Relaxed structures: Im-3m Nb(110) on Ia-3 La2O3(110)

12 cells of Nb(110) on 1 of La2O3(110), with [001] along [1-1-1]; the film is strained by −0.7% and −0.7% in the plane and +1.2% along its normal. The learned potential PET-MAD placed the film on the substrate, for up to three pairs of terminations. DFT then relaxed up to 6 Å on each side of the interface, with the rest of the substrate held and the rest of the film rigid, and the same atoms of each slab alone.

The interface (La40Nb60O60), relaxed in r2SCAN+rVV10:
160
Lattice="9.8162 0 0 -3.2721 9.2548 0 0 0 43.2" pbc="T T F"
La 1.867 5.608 6.634
O 5.573 0.933 6.685
O 5.866 8.563 6.731
O 4.21 5.542 6.817
La -1.835 7.83 6.842
La 4.71 3.201 6.874
O -0.43 5.976 6.925
La 7.859 1.274 7.036
O 2.182 3.456 7.038
O 6.941 3.511 7.132
O -0.828 9.176 8.35
La 4.751 7.072 8.432
O 2.235 6.875 8.515
O -0.577 2.401 8.66
La -1.573 4.601 8.655
La 1.604 9.248 8.706
O 7.155 6.83 8.755
O 7.274 0.117 9.002
La 1.767 2.192 8.968
O 4.268 2.349 8.987
La -1.453 7.955 10.546
O 7.106 3.474 10.578
O 4.337 5.976 10.568
La 8.341 1.429 10.743
O -0.543 5.659 10.688
La 1.822 6.041 10.745
O 2.224 3.686 10.816
O 0.886 0.883 10.895
O 0.866 8.359 10.88
La 4.739 3.617 10.953
O 4.167 9.246 12.425
La 7.994 4.759 12.497
O -2.488 7.166 12.514
O 4.056 2.019 12.635
La 1.636 2.314 12.725
La 4.908 6.941 12.725
O -0.784 2.609 12.815
O 2.488 6.716 12.936
O 5.649 4.636 13.025
La 1.822 9.123 12.953
La 8.367 1.025 14.5
O 2.377 3.726 14.571
O -0.895 5.52 14.586
O 1.041 0.953 14.661
La 4.722 3.207 14.729
La -1.823 7.834 14.729
O 0.551 8.241 14.797
O 5.993 1.169 14.886
O 5.503 7.937 14.872
La 1.45 5.916 14.957
O 5.76 4.558 16.432
O 8.775 2.271 16.522
La 1.45 2.446 16.504
O 2.721 7.071 16.643
La 4.908 0 16.732
La -1.636 4.627 16.732
O 3.823 2.184 16.822
O -2.231 6.984 16.943
O 0.784 4.697 17.033
La 5.095 6.809 16.961
La 5.095 3.339 18.508
O 1.041 1.318 18.593
O 0.551 8.085 18.579
O 5.993 1.014 18.668
La 8.367 1.421 18.736
La 1.822 6.048 18.736
O 5.503 8.302 18.804
O 7.439 3.735 18.879
O 4.167 5.529 18.894
La -1.823 8.23 18.965
La 4.71 0.148 20.478
O 0.938 4.602 20.451
O 4.067 2.569 20.568
O 7.283 6.636 20.654
La 1.648 2.279 20.789
La 4.892 6.957 20.759
La -1.408 4.499 20.905
O 2.486 7.256 20.873
O -0.896 9.221 20.92
O 9.04 2.063 21.016
O 5.702 0.95 22.521
La 1.864 5.681 22.583
O 4.336 5.62 22.732
La -1.864 7.875 22.718
O 5.602 8.34 22.713
La 4.762 3.262 22.799
O 7.153 3.647 22.778
O -0.499 5.879 22.798
O 2.249 3.401 22.903
La 7.946 1.271 23.099
O 2.421 0.382 23.759
La 1.368 9.127 24.36
La -1.512 4.683 24.538
La 4.806 7.066 24.637
O 2.176 6.853 24.777
La 1.772 2.223 24.861
O 4.412 2.22 24.941
O 7.395 6.844 24.937
O -0.783 2.409 24.954
O 3.746 9.234 25.01
Nb 1.881 6.819 26.808
Nb 4.858 2.251 26.897
Nb -1.887 6.948 26.93
Nb 6.732 0.007 27.009
Nb 8.544 2.291 26.984
Nb 3.357 4.591 27.45
Nb 6.628 4.449 27.463
Nb 0.04 4.732 27.514
Nb 0.171 9.043 27.453
Nb -3.168 9.218 27.514
Nb 4.945 6.891 27.631
Nb 1.78 2.28 27.667
Nb 6.658 2.214 29.499
Nb 0.095 6.925 29.528
Nb -1.553 4.56 29.65
Nb 1.768 9.209 29.561
Nb 3.421 2.224 29.685
Nb 0.099 2.277 29.698
Nb 5.008 4.538 29.663
Nb 1.742 4.621 29.684
Nb 3.338 6.916 29.671
Nb 6.644 6.874 29.69
Nb -1.536 9.172 29.698
Nb 5.011 9.233 29.662
Nb 1.743 2.258 31.983
Nb 5.015 2.258 31.983
Nb 8.287 2.258 31.983
Nb 0.107 4.572 31.983
Nb 3.379 4.572 31.983
Nb 6.651 4.572 31.983
Nb -1.529 6.886 31.983
Nb 1.743 6.886 31.983
Nb 5.015 6.886 31.983
Nb -3.165 9.2 31.983
Nb 0.107 9.2 31.983
Nb 3.379 9.2 31.983
Nb 0.104 2.261 34.349
Nb 3.376 2.261 34.349
Nb 6.648 2.261 34.349
Nb -1.532 4.574 34.349
Nb 1.74 4.574 34.349
Nb 5.012 4.574 34.349
Nb 0.104 6.888 34.349
Nb 3.376 6.888 34.349
Nb 6.648 6.888 34.349
Nb -1.532 9.202 34.349
Nb 1.74 9.202 34.349
Nb 5.012 9.202 34.349
Nb 1.733 2.261 36.593
Nb 5.005 2.261 36.593
Nb 8.277 2.261 36.593
Nb 0.097 4.574 36.593
Nb 3.369 4.574 36.593
Nb 6.641 4.574 36.593
Nb -1.539 6.888 36.593
Nb 1.733 6.888 36.593
Nb 5.005 6.888 36.593
Nb -3.175 9.202 36.593
Nb 0.097 9.202 36.593
Nb 3.369 9.202 36.593

The strained slab of Im-3m Nb(110) alone (Nb60), relaxed in r2SCAN+rVV10:
60
Lattice="9.8162 0 0 -3.2721 9.2548 0 0 0 22.4" pbc="T T F"
Nb 1.735 2.271 6.593
Nb 5.007 2.27 6.594
Nb 8.279 2.27 6.593
Nb 0.1 4.584 6.594
Nb 3.372 4.585 6.593
Nb 6.644 4.585 6.594
Nb -1.536 6.898 6.593
Nb 1.737 6.896 6.593
Nb 5.008 6.898 6.593
Nb -3.173 9.213 6.593
Nb 0.099 9.213 6.593
Nb 3.371 9.211 6.594
Nb 0.108 2.269 8.859
Nb 3.38 2.268 8.858
Nb 6.652 2.268 8.858
Nb -1.528 4.583 8.858
Nb 1.745 4.582 8.859
Nb 5.017 4.582 8.858
Nb 0.109 6.896 8.858
Nb 3.381 6.896 8.859
Nb 6.653 6.896 8.858
Nb -1.528 9.21 8.858
Nb 1.744 9.21 8.858
Nb 5.017 9.21 8.858
Nb 1.754 2.268 11.198
Nb 5.026 2.268 11.198
Nb 8.298 2.268 11.198
Nb 0.118 4.582 11.198
Nb 3.39 4.582 11.198
Nb 6.662 4.582 11.198
Nb -1.518 6.896 11.198
Nb 1.754 6.896 11.198
Nb 5.026 6.896 11.198
Nb -3.154 9.21 11.198
Nb 0.118 9.21 11.198
Nb 3.39 9.21 11.198
Nb 0.115 2.271 13.564
Nb 3.387 2.271 13.564
Nb 6.659 2.271 13.564
Nb -1.521 4.585 13.564
Nb 1.751 4.585 13.564
Nb 5.023 4.585 13.564
Nb 0.115 6.898 13.564
Nb 3.387 6.898 13.564
Nb 6.659 6.898 13.564
Nb -1.521 9.212 13.564
Nb 1.751 9.212 13.564
Nb 5.023 9.212 13.564
Nb 1.745 2.271 15.809
Nb 5.017 2.271 15.809
Nb 8.289 2.271 15.809
Nb 0.108 4.584 15.809
Nb 3.381 4.584 15.809
Nb 6.653 4.584 15.809
Nb -1.528 6.898 15.809
Nb 1.744 6.898 15.809
Nb 5.017 6.898 15.809
Nb -3.164 9.212 15.809
Nb 0.109 9.212 15.809
Nb 3.381 9.212 15.809

The interface (La40Nb60O60), relaxed in r2SCAN+rVV10:
160
Lattice="9.8162 0 0 -3.2721 9.2548 0 0 0 43.2" pbc="T T F"
La 4.711 0.272 6.722
O 4.1 2.507 6.734
O 0.89 4.561 6.666
O 7.115 6.402 6.866
La 4.948 6.988 6.927
O 2.652 7.501 6.946
La 1.665 2.4 6.954
La -1.365 4.477 7.113
O -0.659 2.122 7.203
O 2.568 0.045 7.277
La 1.816 5.771 8.443
O 4.325 5.663 8.65
O 5.628 8.332 8.609
O 5.627 0.937 8.696
La -1.796 7.83 8.732
La 4.753 3.272 8.829
O 7.13 3.611 8.925
O -0.551 5.779 8.926
La 8.031 1.32 9.04
O 2.262 3.368 8.974
O -0.788 9.168 10.524
O 2.236 6.903 10.589
La 4.723 7.082 10.621
O -0.532 2.456 10.747
La 4.898 0.006 10.827
La -1.616 4.638 10.827
O 7.094 6.813 10.877
La 1.826 2.185 11.037
O 4.312 2.358 11.037
O 7.343 0.053 11.12
O 7.095 3.458 12.649
La -1.45 7.966 12.578
O -0.551 5.642 12.739
O 4.314 5.945 12.664
La 8.367 1.421 12.807
La 1.822 6.048 12.807
O 2.231 3.675 12.875
O 0.895 8.362 12.95
O 0.895 0.901 12.964
La 4.722 3.602 13.035
O 4.167 9.246 14.51
La 7.994 4.759 14.582
O -2.488 7.166 14.6
O 4.056 2.019 14.721
La 1.636 2.314 14.81
La 4.908 6.941 14.81
O -0.784 2.609 14.9
O 2.488 6.716 15.021
La 1.822 9.123 15.039
O 5.649 4.636 15.111
La 8.367 1.025 16.586
O 1.041 0.953 16.746
O 2.377 3.726 16.657
O -0.895 5.52 16.671
La 4.722 3.207 16.814
La -1.823 7.834 16.814
O 0.551 8.241 16.882
O 5.993 1.169 16.972
La 1.45 5.916 17.043
O 5.503 7.937 16.957
O 5.76 4.558 18.518
O 8.775 2.271 18.607
La 1.45 2.446 18.59
O 2.721 7.071 18.728
La 4.908 0 18.818
La -1.636 4.627 18.818
O 3.823 2.184 18.907
La 5.095 6.809 19.046
O -2.231 6.984 19.029
O 0.784 4.697 19.118
La 5.093 3.319 20.609
O 1.073 1.296 20.677
La 8.37 1.387 20.736
O 0.535 8.087 20.674
O 5.976 1.01 20.757
La 1.824 6.052 20.782
O 7.431 3.714 20.963
O 4.168 5.503 20.998
O 5.509 8.254 20.965
La -1.838 8.22 21.068
O 0.836 4.665 22.514
La 4.663 0.13 22.612
O 4.041 2.51 22.656
O 7.325 6.588 22.808
O 2.589 7.329 22.773
O -0.716 2.109 22.856
La 4.917 6.804 22.886
La 1.626 2.317 22.953
La -1.499 4.373 23.14
O -0.947 9.232 23.148
La 7.813 0.913 24.355
La 1.699 5.855 24.414
La -1.827 7.765 24.809
O 5.513 0.657 24.87
O 7.174 3.114 24.898
La 4.717 3.21 24.884
O 4.1 5.701 24.928
O 5.669 8.23 24.888
O 2.205 3.612 24.957
O -0.639 5.593 25.035
Nb 5.778 0.249 26.892
Nb 3.885 6.104 26.928
Nb 7.509 2.646 26.99
Nb 2.003 3.766 26.989
Nb -0.64 4.975 26.979
Nb 5.359 8.589 27.023
Nb 0.305 1.633 27.341
Nb 3.088 0.872 27.463
Nb 1.21 7.005 27.464
Nb 6.454 5.566 27.568
Nb 4.711 3.16 27.68
Nb -1.679 7.873 27.68
Nb 8.026 0.926 29.497
Nb -0.149 3.223 29.538
Nb 3.21 7.858 29.479
Nb 7 3.993 29.64
Nb 1.548 5.484 29.567
Nb 5.826 7.091 29.643
Nb 0.899 0.155 29.69
Nb 5.394 1.631 29.669
Nb 2.544 2.419 29.661
Nb 4.237 4.769 29.699
Nb -1.156 6.282 29.686
Nb 0.508 8.615 29.654
Nb 5.884 0.13 31.972
Nb 3.157 0.901 31.972
Nb 0.431 1.672 31.972
Nb 7.52 2.444 31.972
Nb 4.793 3.215 31.972
Nb 2.067 3.986 31.972
Nb -0.66 4.757 31.972
Nb 6.429 5.529 31.972
Nb 3.703 6.3 31.972
Nb 0.976 7.071 31.972
Nb -1.751 7.842 31.972
Nb 5.339 8.613 31.972
Nb 0.979 0.128 34.338
Nb 8.069 0.899 34.338
Nb 5.342 1.67 34.338
Nb 2.615 2.442 34.338
Nb -0.112 3.213 34.338
Nb 6.978 3.984 34.338
Nb 4.251 4.755 34.338
Nb 1.524 5.527 34.338
Nb -1.202 6.298 34.338
Nb 5.887 7.069 34.338
Nb 3.16 7.84 34.338
Nb 0.434 8.611 34.338
Nb 5.889 0.122 36.582
Nb 3.163 0.893 36.582
Nb 0.436 1.664 36.582
Nb 7.525 2.435 36.582
Nb 4.799 3.207 36.582
Nb 2.072 3.978 36.582
Nb -0.655 4.749 36.582
Nb 6.435 5.52 36.582
Nb 3.708 6.291 36.582
Nb 0.981 7.063 36.582
Nb -1.745 7.834 36.582
Nb 5.344 8.605 36.582
